Relaxed point defects in PbO (P4/nmm)

Each is one defect in a periodic cell, named by the atoms that it adds and removes. Nearby atoms may have rearranged, and its site needn't be the most stable one. Unless it was free, the lattice is the bulk crystal's, which may come from another functional.

One Pb vacancy (O32Pb31), relaxed in r2SCAN:
63
Lattice="-7.9745 -7.9745 0 7.9745 -7.9745 0 0 23.9235 10.6657" pbc="T T T"
O -2.014 -9.958 0.112
O 2.062 -9.965 0.11
O -3.949 -8.015 0.111
O 0.027 -7.993 0.076
O 3.997 -8.022 0.113
O -1.977 -5.982 0.073
O 2.031 -5.982 0.069
O 0.027 -3.971 0.076
O -3.949 -3.949 0.111
O 3.997 -3.942 0.113
O -2.014 -2.005 0.112
O 2.062 -1.999 0.11
Pb 0.024 -10.04 1.214
Pb -4.026 -5.982 1.217
Pb 0.027 -5.982 1.241
Pb 4.075 -5.982 1.214
Pb 0.024 -1.923 1.214
Pb -3.964 -1.998 1.287
Pb 4.011 -1.991 1.287
Pb -1.975 -3.984 4.205
Pb 2.02 -3.985 4.205
Pb -5.955 -0.005 4.205
Pb -1.973 -0.003 4.196
Pb 2.019 -0.003 4.196
Pb 6 -0.005 4.205
Pb -1.973 3.988 4.196
Pb 2.019 3.989 4.196
O 0.024 -0.002 5.388
O -1.971 1.993 5.388
O 2.018 1.993 5.387
O -3.965 3.988 5.394
O 0.024 3.987 5.388
O 4.011 3.989 5.396
O -5.956 5.978 5.395
O -1.973 5.98 5.395
O 2.018 5.981 5.395
O 6.002 5.98 5.395
O -3.963 7.971 5.396
O 0.022 7.974 5.395
O 4.009 7.972 5.394
O -1.972 9.967 5.394
O 2.016 9.967 5.395
O 0.022 11.961 5.395
Pb 0.024 1.993 6.578
Pb -3.965 5.979 6.588
Pb 0.023 5.979 6.586
Pb 4.01 5.981 6.588
Pb -3.966 9.967 6.586
Pb 0.022 9.967 6.583
Pb 4.011 9.967 6.586
Pb 0.023 13.956 6.586
Pb -1.947 7.999 9.539
Pb 1.991 8.005 9.542
Pb -1.947 11.935 9.539
Pb 1.991 11.93 9.542
Pb -5.932 11.99 9.587
Pb 5.982 11.986 9.587
Pb -1.992 15.922 9.587
Pb 2.043 15.919 9.587
O 0.021 7.775 10.535
O -2.175 9.967 10.536
O 0.021 12.16 10.535
O 2.213 9.967 10.55
